Relaxed point defects in GeCu2SeS2 (Cc)

Each is one defect in a periodic cell, named by the atoms that it adds and removes. Nearby atoms may have rearranged, and its site needn't be the most stable one. Unless it was free, the lattice is the bulk crystal's, which may come from another functional.

One S vacancy (Cu16Ge8S15Se8, charge -2), loosely relaxed in r2SCAN+rVV10:
47
Lattice="-5.3979 -5.6727 6.1836 5.3979 -5.6727 -6.1836 7.6092 -5.6727 6.2297" pbc="T T T"
Ge 4.437 -6.835 -3.543
Se 4.384 -6.667 -0.881
S 1.13 -8.5 -0.826
S 1.139 -4.661 -0.793
S 4.319 -10.466 -0.746
S 10.824 -10.348 -0.693
S 7.578 -8.53 -0.748
Ge 6.457 -10.358 -0.095
Ge 3.295 -4.664 -0.091
Cu 3.242 -8.606 0.074
Cu 6.633 -6.625 0.062
Cu 9.632 -8.641 0.215
Cu -0.092 -3.009 0.177
S 9.703 -12.327 2.316
S 3.099 -8.34 2.337
Se 3.253 -4.837 2.303
S 3.157 -12.293 2.442
Se 6.503 -10.311 2.375
Se -0.001 -9.959 2.394
S 6.495 -6.638 2.362
S 0.002 -3.323 2.42
S 9.885 -8.407 2.468
Ge 1.319 -6.786 2.834
Ge 5.337 -12.403 2.994
Cu 8.617 -14.114 3.124
Cu 8.945 -10.377 3.135
Cu 2.328 -10.306 3.122
Cu -0.885 -7.893 3.107
Cu -0.631 -5.338 3.139
Cu 2.134 -2.853 3.087
Cu 5.219 -8.332 3.155
Cu 5.531 -4.767 3.19
Se 2.178 -6.653 5.316
S 5.446 -8.505 5.439
S -1.059 -8.446 5.422
Se 5.46 -12.36 5.491
S 2.178 -10.387 5.468
Se -4.366 -6.638 5.552
Cu 7.811 -12.254 5.923
Ge 4.296 -10.287 6.128
Ge 7.535 -15.856 6.249
Cu 4.501 -6.609 6.238
Cu 1.063 -8.573 6.266
Cu -2.038 -6.621 6.368
S 1.073 -8.555 8.539
Se 4.494 -10.418 8.611
Ge 3.199 -12.365 9.29

One Se vacancy (Cu16Ge8S16Se7, charge -2), loosely relaxed in r2SCAN+rVV10:
47
Lattice="-5.3979 -5.6727 6.1836 5.3979 -5.6727 -6.1836 7.6092 -5.6727 6.2297" pbc="T T T"
Ge 4.536 -6.341 -3.346
Cu 7.437 -8.45 -3.066
S 1.061 -8.509 -0.916
S 10.89 -10.37 -0.77
S 7.552 -8.512 -0.775
S 1.051 -4.711 -0.769
S 4.28 -10.437 -0.748
Se 4.327 -6.738 -0.721
Ge 6.416 -10.314 -0.131
Ge 3.185 -4.741 -0.136
Cu 3.099 -8.665 0.008
Cu 0.185 -6.667 0.005
Cu 9.666 -8.697 0.063
Cu 6.604 -6.645 0.093
Cu -0.062 -2.929 0.079
Ge -0.071 -10.107 0.316
S 3.193 -12.345 2.321
S 9.859 -12.282 2.33
Se 6.545 -10.381 2.338
S 3.193 -8.568 2.285
S 9.718 -8.532 2.343
S -0.031 -6.632 2.282
Se 3.284 -4.709 2.326
S -0.067 -2.824 2.342
S 6.456 -6.67 2.362
Ge 5.35 -12.427 2.968
Ge 2.089 -6.737 2.969
Cu 8.655 -14.009 3.075
Cu 8.886 -10.464 3.188
Cu 5.302 -8.462 3.157
Cu -0.963 -4.728 3.159
Cu 5.624 -4.73 3.16
Cu 2.634 -10.434 3.293
Cu -1.351 -8.082 3.291
Se 5.452 -12.391 5.43
S -1.062 -8.581 5.418
S 5.432 -8.504 5.425
Se 2.243 -6.675 5.417
Se -4.344 -6.609 5.44
S 2.148 -10.429 5.473
Ge 4.312 -10.318 6.083
Cu 1.053 -8.61 6.229
Cu -2.033 -6.685 6.204
Cu 4.589 -6.568 6.254
Se 4.353 -10.358 8.535
S 1.12 -8.521 8.488
Ge 3.181 -12.403 9.273

One Cu vacancy (Cu15Ge8S16Se8, charge -1), relaxed in r2SCAN+rVV10:
47
Lattice="-5.3979 -5.6727 6.1836 5.3979 -5.6727 -6.1836 7.6092 -5.6727 6.2297" pbc="T T T"
Ge 4.272 -6.756 -3.217
Cu 7.465 -8.405 -3.033
S 4.285 -10.398 -0.757
S 1.056 -8.495 -0.774
S 7.559 -8.507 -0.757
Se 4.366 -6.665 -0.751
S 10.81 -10.393 -0.711
S 1.029 -4.605 -0.71
Se 1.021 -1.09 -0.749
Ge 6.419 -10.31 -0.108
Ge 3.144 -4.629 -0.144
Cu 0.189 -6.559 0.035
Cu 3.159 -8.619 0.063
Cu 9.663 -8.618 0.086
Cu 6.675 -6.614 0.1
S 0.003 -2.812 2.247
S 3.228 -12.315 2.32
Se 0.024 -10.351 2.331
Se 6.539 -10.351 2.35
S 3.263 -8.522 2.34
S -0.017 -6.608 2.329
Se 3.298 -4.678 2.333
S 9.739 -12.275 2.38
S 9.748 -8.515 2.354
S 6.491 -6.649 2.37
Ge 5.355 -12.395 2.993
Ge 2.115 -6.714 2.976
Cu -1.155 -8.383 3.135
Cu -0.874 -4.674 3.145
Cu 8.61 -14.059 3.176
Cu 2.338 -10.42 3.155
Cu 5.349 -8.402 3.242
Cu 5.601 -4.753 3.196
Cu 8.853 -10.394 3.261
Se 5.452 -12.34 5.448
S 2.151 -10.394 5.44
S -1.077 -8.509 5.41
Se 2.22 -6.676 5.441
S 5.501 -8.538 5.491
Ge 7.561 -16.008 6.093
Ge 4.29 -10.262 6.076
Cu -2.067 -6.624 6.196
Cu 1.017 -8.621 6.262
Cu 4.549 -6.656 6.272
S 1.103 -8.528 8.535
Se 4.391 -10.353 8.551
Ge 3.223 -12.389 9.236

One Ge vacancy (Cu16Ge7S16Se8, charge -4), loosely relaxed in r2SCAN+rVV10:
47
Lattice="-5.3979 -5.6727 6.1836 5.3979 -5.6727 -6.1836 7.6092 -5.6727 6.2297" pbc="T T T"
Ge 4.342 -6.585 -3.217
Cu 7.516 -8.434 -3.076
S 7.52 -8.489 -0.783
S 4.257 -10.367 -0.727
S 10.857 -10.388 -0.733
S 0.998 -8.663 -0.683
Se 4.356 -6.66 -0.722
S 0.991 -4.695 -0.741
Ge 6.399 -10.306 -0.138
Ge 3.138 -4.624 -0.14
Cu 9.633 -8.748 0.044
Cu 3.076 -8.579 0.038
Cu 0.235 -6.714 0.02
Cu 6.676 -6.589 0.096
Se 0.046 -10.404 2.128
S 3.244 -12.297 2.326
S 3.267 -8.539 2.349
S 9.778 -8.529 2.322
S -0.04 -6.628 2.328
Se 3.351 -4.708 2.324
S -0.016 -2.825 2.328
S 9.774 -12.31 2.404
Se 6.524 -10.361 2.35
S 6.551 -6.637 2.365
Ge 5.374 -12.451 3.002
Ge 2.098 -6.738 2.958
Cu 2.221 -10.424 3.14
Cu -1.081 -8.521 3.091
Cu 8.872 -10.397 3.221
Cu 5.371 -8.375 3.207
Cu -0.937 -4.725 3.165
Cu 5.676 -4.727 3.258
Cu 8.654 -14.028 3.358
S 2.182 -10.385 5.437
S -1.094 -8.501 5.389
Se 2.194 -6.693 5.423
Se -4.376 -6.455 5.433
Se 5.459 -12.442 5.457
S 5.42 -8.426 5.488
Ge 4.347 -10.312 6.082
Cu 7.592 -8.476 6.244
Cu -2.1 -6.634 6.181
Cu 1.003 -8.626 6.256
Cu 4.537 -6.501 6.308
Se 4.357 -10.349 8.548
S 1.174 -8.535 8.514
Ge 3.266 -12.447 9.363

One Ge vacancy (Cu16Ge7S16Se8, charge -3, atomic moments summing to 0.9 μB), loosely relaxed in r2SCAN+rVV10:
47
Lattice="-5.3979 -5.6727 6.1836 5.3979 -5.6727 -6.1836 7.6092 -5.6727 6.2297" pbc="T T T"
Ge 4.345 -6.586 -3.236
Cu 7.49 -8.398 -3.044
S 10.862 -10.383 -0.758
S 7.55 -8.496 -0.759
S 4.264 -10.372 -0.733
S 0.98 -8.658 -0.672
Se 4.362 -6.671 -0.74
S 1.025 -4.695 -0.738
Ge 6.401 -10.307 -0.124
Ge 3.167 -4.632 -0.139
Cu 3.069 -8.586 0.022
Cu 0.234 -6.704 0.029
Cu 9.655 -8.769 0.067
Cu 6.673 -6.596 0.084
Se 0.036 -10.39 2.124
S 3.239 -12.292 2.327
S 3.252 -8.544 2.327
S 9.789 -8.522 2.342
S -0.018 -6.621 2.335
Se 3.319 -4.683 2.34
S -0.017 -2.827 2.32
S 9.775 -12.314 2.393
Se 6.538 -10.366 2.357
S 6.543 -6.658 2.352
Ge 5.367 -12.442 3
Ge 2.113 -6.738 2.971
Cu 2.218 -10.416 3.133
Cu -1.069 -8.503 3.108
Cu 8.878 -10.4 3.216
Cu 5.352 -8.394 3.189
Cu 5.638 -4.759 3.216
Cu -0.939 -4.725 3.162
Cu 8.646 -14.018 3.37
S 2.174 -10.385 5.428
S -1.084 -8.498 5.401
Se 2.197 -6.693 5.445
Se -4.375 -6.467 5.425
Se 5.468 -12.413 5.453
S 5.418 -8.443 5.47
Ge 4.331 -10.309 6.089
Cu 7.586 -8.493 6.237
Cu -2.1 -6.633 6.184
Cu 1.003 -8.638 6.28
Cu 4.537 -6.489 6.289
Se 4.359 -10.342 8.55
S 1.17 -8.542 8.541
Ge 3.258 -12.435 9.356

One interstitial S atom (Cu16Ge8S17Se8, charge -2), loosely relaxed in r2SCAN+rVV10:
49
Lattice="-5.3979 -5.6727 6.1836 5.3979 -5.6727 -6.1836 7.6092 -5.6727 6.2297" pbc="T T T"
Ge 4.175 -6.788 -3.115
S 1.14 -8.601 -0.879
S 4.353 -10.297 -0.772
S 7.589 -8.447 -0.775
Se 4.222 -6.493 -0.757
S 10.819 -10.514 -0.72
S 1.147 -4.623 -0.705
Ge 6.489 -10.275 -0.117
Cu 9.766 -8.63 -0.035
Cu 3.206 -8.507 0.025
Cu 6.501 -6.609 -0.03
Cu 0.566 -6.636 0.094
Ge 3.106 -3.937 0.198
Se -0.012 -10.476 2.187
S 9.692 -8.563 2.242
Se 6.634 -10.412 2.34
S 3.23 -8.633 2.283
S 6.409 -6.692 2.26
S 0.093 -6.648 2.312
S -0.209 -2.923 2.262
S 9.682 -12.337 2.376
Se 3.278 -4.883 2.563
Cu -1.161 -8.439 2.741
Cu 5.358 -8.502 3.066
Ge 2.166 -6.867 3.075
Cu -0.972 -4.849 3.15
Ge 5.56 -12.451 3.234
Cu 5.608 -4.828 3.21
Cu 1.822 -3.001 3.209
Cu 8.909 -10.412 3.266
Cu 1.973 -10.153 3.363
S 3.522 -11.723 3.679
S -0.927 -8.517 4.966
Se -4.335 -6.743 5.211
S 5.316 -8.629 5.33
Se 2.226 -6.699 5.525
S 1.939 -10.25 5.636
Se 5.89 -12.461 5.672
Ge 4.21 -10.594 5.661
Cu -1.86 -6.61 5.781
Ge 7.582 -16.07 5.994
Cu 7.393 -8.63 6.199
Cu 0.833 -8.463 6.348
Cu 4.535 -6.748 6.307
S -2.387 -7.738 7.657
Se 4.389 -10.471 8.36
S 1.085 -8.608 8.556
Ge 3.162 -12.398 9.023
Cu 3.252 -8.559 9.249

One interstitial Se atom (Cu16Ge8S16Se9, charge -2), loosely relaxed in r2SCAN+rVV10:
49
Lattice="-5.3979 -5.6727 6.1836 5.3979 -5.6727 -6.1836 7.6092 -5.6727 6.2297" pbc="T T T"
Ge 4.128 -6.657 -3.286
Cu 7.425 -8.071 -2.879
Se 4.388 -6.591 -0.873
S 10.878 -10.383 -0.769
S 4.382 -10.314 -0.756
S 1.089 -8.475 -0.826
S 1.062 -4.712 -0.768
S 7.682 -8.433 -0.68
Ge 6.508 -10.258 -0.136
Ge 3.185 -4.589 -0.086
Cu 3.203 -8.52 -0.016
Cu 0.173 -6.612 0.072
Cu 6.826 -6.556 0.132
Cu -0.03 -2.891 0.105
Cu 9.781 -8.656 0.155
S 5.513 -6.525 2.051
S 9.648 -12.293 2.221
S 3.322 -12.234 2.336
Se 6.579 -10.355 2.304
Se 0.021 -10.343 2.3
S 3.117 -8.597 2.266
S -0.018 -6.638 2.341
S 9.946 -8.532 2.374
Se 2.954 -4.471 2.355
S 0.025 -2.729 2.367
Ge 2.11 -6.726 2.929
Cu 8.633 -14.063 3.144
Ge 5.423 -12.346 3.052
Cu 5.266 -8.465 3.1
Cu 2.273 -10.463 3.178
Cu 8.936 -10.411 3.182
Cu -1.039 -8.415 3.237
Cu -0.683 -4.69 3.192
Cu 5.182 -4.552 3.184
Ge 8.056 -7.775 3.509
S 2.248 -10.297 5.421
S 5.501 -8.48 5.355
Se 2.236 -6.654 5.391
Se 5.479 -12.307 5.491
S -1.008 -8.486 5.466
Se -4.079 -6.628 5.628
Ge 7.637 -16.016 6.055
Ge 4.385 -10.202 6.192
Cu 4.556 -6.611 6.161
Cu 1.086 -8.585 6.318
Cu -1.78 -6.547 6.281
Se 2.352 -11.384 8.55
Se 4.709 -10.214 8.526
S 1.072 -8.499 8.579

One interstitial Se atom (Cu16Ge8S16Se9, charge -1, atomic moments summing to 0.8 μB), loosely relaxed in r2SCAN+rVV10:
49
Lattice="-5.3979 -5.6727 6.1836 5.3979 -5.6727 -6.1836 7.6092 -5.6727 6.2297" pbc="T T T"
Ge 4.175 -6.643 -3.299
Cu 7.458 -8.172 -2.915
Se 4.344 -6.61 -0.883
S 10.882 -10.386 -0.765
S 1.078 -8.472 -0.84
S 1.079 -4.698 -0.755
S 4.37 -10.307 -0.746
S 7.661 -8.436 -0.689
Ge 6.492 -10.253 -0.127
Ge 3.204 -4.571 -0.101
Cu 3.171 -8.542 0.012
Cu 9.755 -8.648 0.121
Cu 0.189 -6.605 0.061
Cu 6.728 -6.538 0.051
Cu -0.022 -2.876 0.091
S 5.515 -6.646 2
S 9.683 -12.291 2.267
Se 6.584 -10.362 2.323
Se 0.006 -10.3 2.324
S 3.091 -8.593 2.29
S -0.005 -6.593 2.334
S 3.305 -12.245 2.357
S 9.896 -8.486 2.353
Se 3.089 -4.51 2.361
S 0.033 -2.732 2.355
Ge 2.112 -6.712 2.949
Cu 8.671 -14.113 3.113
Ge 5.402 -12.331 3.068
Cu 5.247 -8.509 3.14
Cu 5.419 -4.656 3.127
Cu 2.257 -10.472 3.187
Cu 8.953 -10.391 3.186
Cu -1.086 -8.342 3.206
Cu -0.705 -4.658 3.199
Ge 8.041 -7.785 3.568
S 2.246 -10.295 5.426
S -1.012 -8.46 5.447
S 5.482 -8.478 5.39
Se 2.246 -6.632 5.404
Se 5.488 -12.303 5.492
Se -4.082 -6.586 5.635
Ge 7.628 -15.988 6.088
Ge 4.379 -10.215 6.197
Cu 4.553 -6.6 6.2
Cu 1.081 -8.571 6.29
Cu -1.775 -6.539 6.308
Se 2.262 -11.372 8.538
Se 4.67 -10.287 8.536
S 1.097 -8.443 8.556

One interstitial Cu atom (Cu17Ge8S16Se8, charge +1), loosely relaxed in r2SCAN+rVV10:
49
Lattice="-5.3979 -5.6727 6.1836 5.3979 -5.6727 -6.1836 7.6092 -5.6727 6.2297" pbc="T T T"
Ge 4.254 -6.73 -3.21
Cu 7.473 -8.412 -3.013
S 1.069 -8.499 -0.799
S 7.579 -8.501 -0.753
Se 4.362 -6.66 -0.754
S 1.052 -4.714 -0.753
S 4.303 -10.387 -0.707
S 10.807 -10.375 -0.721
Ge 6.436 -10.287 -0.082
Ge 3.18 -4.62 -0.113
Cu 3.161 -8.599 0.048
Cu 9.669 -8.613 0.095
Cu 0.185 -6.618 0.072
Cu 6.664 -6.612 0.051
Se -0.001 -10.345 2.321
S 3.242 -8.509 2.314
S -0.019 -6.627 2.338
Se 3.28 -4.672 2.348
S -0.004 -2.852 2.311
S 3.19 -12.308 2.357
S 9.73 -12.34 2.373
Se 6.554 -10.326 2.375
S 9.777 -8.582 2.356
S 6.508 -6.69 2.394
Ge 5.31 -12.316 3.016
Cu 2.293 -10.394 3.041
Ge 2.109 -6.714 2.99
Cu 8.6 -14.142 3.146
Cu 8.865 -10.451 3.212
Cu 5.295 -8.451 3.201
Cu -1.145 -8.39 3.151
Cu -0.766 -4.726 3.25
Cu 5.56 -4.748 3.197
S 2.199 -10.363 5.376
S -1.078 -8.495 5.414
S 5.442 -8.443 5.446
Se 2.218 -6.649 5.445
Se 5.484 -12.357 5.454
Se -4.273 -6.672 5.452
Ge 4.372 -10.29 6.038
Ge 7.542 -15.961 6.099
Cu 1.016 -8.593 6.249
Cu 7.53 -8.615 6.278
Cu -1.973 -6.621 6.282
Cu 4.515 -6.58 6.295
Cu 2.086 -10.395 7.731
Se 4.469 -10.39 8.538
S 1.054 -8.455 8.554
Ge 3.277 -12.474 9.247

One interstitial Ge atom (Cu16Ge9S16Se8, charge +2), relaxed in r2SCAN+rVV10:
49
Lattice="-5.3979 -5.6727 6.1836 5.3979 -5.6727 -6.1836 7.6092 -5.6727 6.2297" pbc="T T T"
Ge 4.219 -6.727 -3.269
Cu 7.421 -8.334 -2.989
S 4.263 -10.379 -0.765
S 1.054 -8.466 -0.755
S 7.581 -8.53 -0.754
Se 4.254 -6.701 -0.824
S 0.902 -4.7 -0.833
S 10.831 -10.369 -0.648
Ge 3.006 -4.618 -0.211
Ge 6.376 -10.293 -0.109
Cu 3.141 -8.633 0.071
Cu 9.662 -8.602 0.107
Cu 6.697 -6.697 0.1
Cu 0.107 -6.597 0.057
S 3.185 -12.299 2.336
Se 6.506 -10.325 2.338
S 3.234 -8.503 2.327
S -0.082 -6.617 2.313
Se 3.082 -4.631 2.292
S -0.029 -2.849 2.303
S 9.692 -12.296 2.351
Se 0.024 -10.354 2.364
S 9.757 -8.554 2.356
S 6.545 -6.697 2.497
Ge 2.042 -6.728 2.948
Ge 5.28 -12.293 3.046
Cu 2.328 -10.392 3.118
Cu -1.154 -8.401 3.106
Cu 8.661 -14.079 3.235
Cu 8.802 -10.414 3.155
Cu 5.302 -8.433 3.195
Cu -0.918 -4.723 3.162
S 2.19 -10.377 5.399
S -1.178 -8.455 5.363
S 5.394 -8.479 5.443
Se 2.256 -6.579 5.394
Se 5.421 -12.341 5.476
Se -4.303 -6.668 5.462
Ge 4.31 -10.281 6.126
Cu 1 -8.41 6.112
Ge 7.573 -15.947 6.158
Cu 7.474 -8.59 6.285
Cu -2.003 -6.585 6.263
Cu 4.544 -6.609 6.297
Ge 0.196 -10.393 7.199
Se 4.392 -10.336 8.567
S 1.173 -8.351 8.554
Ge 3.328 -12.412 9.259
Cu 0.611 -10.309 9.579

S in place of one Cu atom (Cu15Ge8S17Se8, charge +1), loosely relaxed in r2SCAN+rVV10:
48
Lattice="-5.3979 -5.6727 6.1836 5.3979 -5.6727 -6.1836 7.6092 -5.6727 6.2297" pbc="T T T"
Ge 4.252 -6.601 -3.163
Cu 7.481 -8.403 -3.017
S 1.17 -4.762 -0.901
S 10.836 -10.359 -0.764
S 1.106 -8.492 -0.805
S 7.578 -8.488 -0.762
Se 4.363 -6.665 -0.73
S 4.282 -10.408 -0.644
Ge 6.431 -10.281 -0.085
Ge 3.235 -4.603 -0.14
Cu 9.704 -8.577 0.027
Cu 0.252 -6.586 0.003
Cu 3.169 -8.604 0.111
Cu 6.653 -6.614 0.084
S 3.218 -12.314 2.329
S 9.753 -12.296 2.345
Se 0.064 -10.315 2.27
S 9.789 -8.47 2.286
S 0.031 -6.629 2.272
S 6.494 -6.602 2.343
Se 3.301 -4.649 2.318
Se 6.56 -10.346 2.36
S 3.278 -8.517 2.362
S -0.105 -2.947 2.668
Ge 5.362 -12.398 2.961
Ge 2.144 -6.692 2.985
Cu 2.345 -10.417 3.148
Cu 8.926 -10.366 3.095
Cu -1.125 -8.367 3.096
Cu 8.631 -14.064 3.162
Cu 5.364 -8.371 3.153
Cu 5.617 -4.701 3.152
Cu -0.989 -4.967 3.318
Se -4.249 -6.652 5.323
Se 5.504 -12.316 5.406
S 2.102 -10.399 5.413
S -1.043 -8.489 5.364
S 5.275 -8.451 5.418
Se 2.195 -6.647 5.432
Ge 7.587 -15.993 6.022
Ge 4.218 -10.353 6.058
Cu 1.026 -8.607 6.242
Cu -2.005 -6.669 6.242
Cu 4.494 -6.53 6.269
S 7.092 -8.934 6.8
Se 4.382 -10.347 8.501
S 1.138 -8.503 8.499
Ge 3.229 -12.366 9.167

Se in place of one Cu atom (Cu15Ge8S16Se9, charge +1), loosely relaxed in r2SCAN+rVV10:
48
Lattice="-5.3979 -5.6727 6.1836 5.3979 -5.6727 -6.1836 7.6092 -5.6727 6.2297" pbc="T T T"
Ge 4.245 -6.73 -3.213
Cu 7.482 -8.391 -3.029
S 1.188 -8.643 -0.891
S 1.111 -4.625 -0.87
S 7.561 -8.482 -0.773
Se 4.364 -6.698 -0.76
S 4.336 -10.407 -0.732
S 10.788 -10.361 -0.729
Ge 6.476 -10.307 -0.111
Ge 3.249 -4.629 -0.1
Cu 9.665 -8.559 0.024
Cu 3.228 -8.672 0.094
Cu 6.662 -6.604 0.086
Se 0.608 -6.583 0.553
S 3.152 -12.298 2.264
Se 0.021 -10.355 2.319
Se 6.49 -10.352 2.329
S 3.247 -8.552 2.345
S 9.704 -8.516 2.304
S 6.452 -6.613 2.345
Se 3.272 -4.647 2.35
S -0.003 -2.844 2.289
S 9.732 -12.316 2.358
S -0.095 -6.654 2.812
Ge 5.265 -12.386 2.933
Ge 2.172 -6.721 3.033
Cu 8.552 -14.083 3.104
Cu 8.803 -10.409 3.084
Cu 2.322 -10.423 3.169
Cu -1.277 -8.529 3.188
Cu 5.345 -8.388 3.159
Cu 5.573 -4.728 3.191
Cu -0.969 -4.64 3.196
Se 5.38 -12.304 5.32
S 2.121 -10.379 5.428
S -1.042 -8.507 5.428
S 5.423 -8.497 5.42
Se -4.287 -6.662 5.378
Se 2.291 -6.668 5.501
Ge 4.258 -10.303 6.018
Ge 7.506 -16.006 6.096
Cu 7.534 -8.6 6.243
Cu -1.994 -6.63 6.193
Cu 1.064 -8.585 6.265
Cu 4.573 -6.604 6.291
Se 4.374 -10.356 8.491
S 1.05 -8.511 8.517
Ge 3.18 -12.373 9.159

Cu in place of one S atom (Cu17Ge8S15Se8, charge +1), loosely relaxed in r2SCAN+rVV10:
48
Lattice="-5.3979 -5.6727 6.1836 5.3979 -5.6727 -6.1836 7.6092 -5.6727 6.2297" pbc="T T T"
Ge 4.258 -6.705 -3.212
Cu 7.574 -8.428 -3.051
S 1.126 -8.529 -0.77
S 7.578 -8.494 -0.777
Se 4.383 -6.689 -0.763
S 1.093 -4.678 -0.752
S 4.343 -10.429 -0.675
S 10.81 -10.41 -0.731
Ge 6.503 -10.325 -0.095
Ge 3.23 -4.65 -0.06
Cu 9.656 -8.654 0.045
Cu 3.213 -8.63 0.117
Cu 6.69 -6.617 0.093
Cu -0.558 -6.591 2.172
Se 0.13 -10.386 2.319
S 9.821 -8.45 2.302
Se 3.24 -4.767 2.343
S 0.066 -2.794 2.295
S 3.304 -12.302 2.386
S 9.725 -12.283 2.364
Se 6.57 -10.315 2.368
S 3.176 -8.417 2.356
S 6.483 -6.645 2.356
Ge 1.722 -6.721 2.821
Ge 5.451 -12.416 2.969
Cu 8.651 -14.093 3.183
Cu 2.46 -10.373 3.192
Cu 8.904 -10.337 3.18
Cu 5.293 -8.37 3.17
Cu 5.577 -4.762 3.178
Cu -1.291 -8.736 3.285
Cu -1.04 -4.402 3.349
Se 2.198 -6.661 5.331
S 5.435 -8.481 5.436
Se -4.257 -6.666 5.436
Se 5.501 -12.381 5.469
S 2.201 -10.405 5.459
S -1.016 -8.51 5.47
Cu 7.802 -12.286 6.006
Ge 7.538 -15.981 6.099
Ge 4.33 -10.301 6.058
Cu 1.123 -8.594 6.261
Cu 7.524 -8.604 6.268
Cu -1.966 -6.65 6.307
Cu 4.489 -6.618 6.275
Se 4.471 -10.402 8.542
S 1.155 -8.579 8.523
Ge 3.206 -12.382 9.228

Cu in place of one S atom (Cu17Ge8S15Se8, charge -1), loosely relaxed in r2SCAN+rVV10:
48
Lattice="-5.3979 -5.6727 6.1836 5.3979 -5.6727 -6.1836 7.6092 -5.6727 6.2297" pbc="T T T"
Ge 4.51 -6.791 -3.527
Cu 7.471 -8.41 -3.077
S 1.187 -8.487 -0.869
Se 4.405 -6.654 -0.852
S 4.345 -10.472 -0.772
S 7.525 -8.492 -0.762
S 1.14 -4.645 -0.758
S 10.835 -10.334 -0.698
Ge 6.459 -10.332 -0.074
Cu 9.613 -8.605 0.048
Ge 3.279 -4.716 -0.046
Cu 3.271 -8.596 0.076
Cu 6.636 -6.579 0.077
Cu -0.083 -2.974 0.156
Cu -0.187 -7.402 1.944
S 9.764 -12.323 2.333
Se 0.062 -9.775 2.327
S 9.578 -8.473 2.327
S 3.224 -8.285 2.347
S 3.146 -12.227 2.445
Se 6.502 -10.314 2.386
S 6.459 -6.556 2.356
Se 3.308 -4.688 2.374
S -0.013 -3.264 2.39
Ge 1.737 -6.538 2.899
Ge 5.328 -12.376 2.979
Cu 8.671 -14.117 3.094
Cu -0.579 -5.304 3.133
Cu 8.917 -10.446 3.194
Cu 2.38 -10.217 3.164
Cu 5.316 -8.309 3.163
Cu 5.6 -4.675 3.217
Cu -1.66 -8.594 3.5
S 5.468 -8.489 5.438
Se 2.251 -6.627 5.376
Se 5.485 -12.35 5.483
S 2.213 -10.368 5.473
Se -4.355 -6.621 5.546
S -1.065 -8.469 5.583
Cu 7.824 -12.255 5.857
Ge 4.334 -10.271 6.142
Ge 7.554 -15.829 6.197
Cu 1.11 -8.56 6.244
Cu 4.558 -6.598 6.265
Cu -2.047 -6.569 6.373
S 1.109 -8.498 8.519
Se 4.538 -10.437 8.617
Ge 3.143 -12.32 9.286

Cu in place of one S atom (Cu17Ge8S15Se8, charge -3), loosely relaxed in r2SCAN+rVV10:
48
Lattice="-5.3979 -5.6727 6.1836 5.3979 -5.6727 -6.1836 7.6092 -5.6727 6.2297" pbc="T T T"
Ge 4.536 -6.738 -3.601
Cu 7.411 -8.461 -3.09
S 1.288 -8.568 -0.923
Se 4.43 -6.656 -0.899
S 4.374 -10.487 -0.777
S 7.588 -8.499 -0.797
S 1.172 -4.637 -0.775
S 10.837 -10.338 -0.713
Ge 6.505 -10.35 -0.086
Ge 3.315 -4.707 -0.093
Cu 3.358 -8.611 0.056
Cu 6.675 -6.596 0.069
Cu -0.05 -2.944 0.109
Cu 9.614 -8.65 0.176
Cu -0.294 -7.088 1.91
S 2.919 -12.253 2.246
S 9.781 -12.345 2.248
Se 6.42 -10.389 2.305
Se -0.016 -9.581 2.284
S 3.266 -8.391 2.317
S 6.35 -6.527 2.333
Se 3.284 -4.708 2.329
S -0.077 -3.246 2.336
S 9.399 -8.571 2.464
Ge 1.798 -6.673 2.8
Cu 8.425 -13.893 3.12
Cu 2.263 -10.264 3.102
Cu 5.353 -8.372 3.144
Cu 8.717 -10.639 3.197
Cu -1.074 -5.039 3.162
Cu 5.577 -4.579 3.209
Ge 5.013 -12.329 3.284
Cu -1.74 -8.423 3.5
Se 2.261 -6.657 5.3
S 2.311 -10.43 5.422
S 5.487 -8.567 5.412
S -0.985 -8.483 5.53
Se -4.394 -6.594 5.468
Cu 7.987 -12.31 5.627
Ge 7.552 -15.8 6.197
Ge 4.442 -10.4 6.204
Cu 1.192 -8.636 6.236
Cu 4.568 -6.641 6.165
Se 5.779 -12.467 6.348
Cu -2.038 -6.626 6.252
S 0.933 -8.349 8.487
Se 4.223 -10.275 8.657
Ge 3.029 -12.321 9.236

Cu in place of one S atom (Cu17Ge8S15Se8, charge -4, atomic moments summing to 0.7 μB), loosely relaxed in r2SCAN+rVV10:
48
Lattice="-5.3979 -5.6727 6.1836 5.3979 -5.6727 -6.1836 7.6092 -5.6727 6.2297" pbc="T T T"
Ge 4.534 -6.595 -3.663
Cu 7.439 -8.428 -3.119
S 1.214 -8.819 -0.875
Se 4.41 -6.67 -0.914
S 4.385 -10.437 -0.78
S 7.643 -8.514 -0.821
S 10.865 -10.398 -0.72
S 1.169 -4.742 -0.746
Cu 0.517 -6.804 -0.559
Ge 6.523 -10.343 -0.101
Ge 3.312 -4.727 -0.063
Cu 6.668 -6.628 -0.002
Cu 9.696 -8.682 0.145
Cu 3.274 -8.606 0.06
Cu -0.015 -2.981 0.06
Ge -0.086 -10.399 0.267
Cu -0.345 -7.003 1.931
S 9.779 -12.369 2.241
S 2.85 -12.174 2.192
Se 6.425 -10.373 2.292
S 3.259 -8.348 2.314
S 6.374 -6.525 2.273
Se 3.315 -4.7 2.346
S -0.069 -3.121 2.305
S 9.451 -8.635 2.411
Se -0.071 -9.345 2.492
Ge 1.774 -6.627 2.776
Cu 2.187 -10.198 3.103
Cu 5.359 -8.351 3.125
Cu 8.431 -13.881 3.21
Cu 8.716 -10.669 3.216
Cu -1.074 -4.919 3.155
Cu 5.651 -4.585 3.21
Ge 4.943 -12.288 3.25
Cu -1.827 -8.199 3.653
Se -4.342 -6.717 5.287
Se 2.22 -6.682 5.296
S 2.308 -10.429 5.422
S 5.496 -8.575 5.395
S -1.002 -8.496 5.655
Cu 4.522 -6.662 6.145
Ge 4.462 -10.428 6.158
Cu -2.068 -6.582 6.185
Se 5.828 -12.471 6.265
Cu 1.193 -8.656 6.285
S 0.947 -8.312 8.534
Se 4.237 -10.283 8.601
Ge 3.068 -12.384 9.139
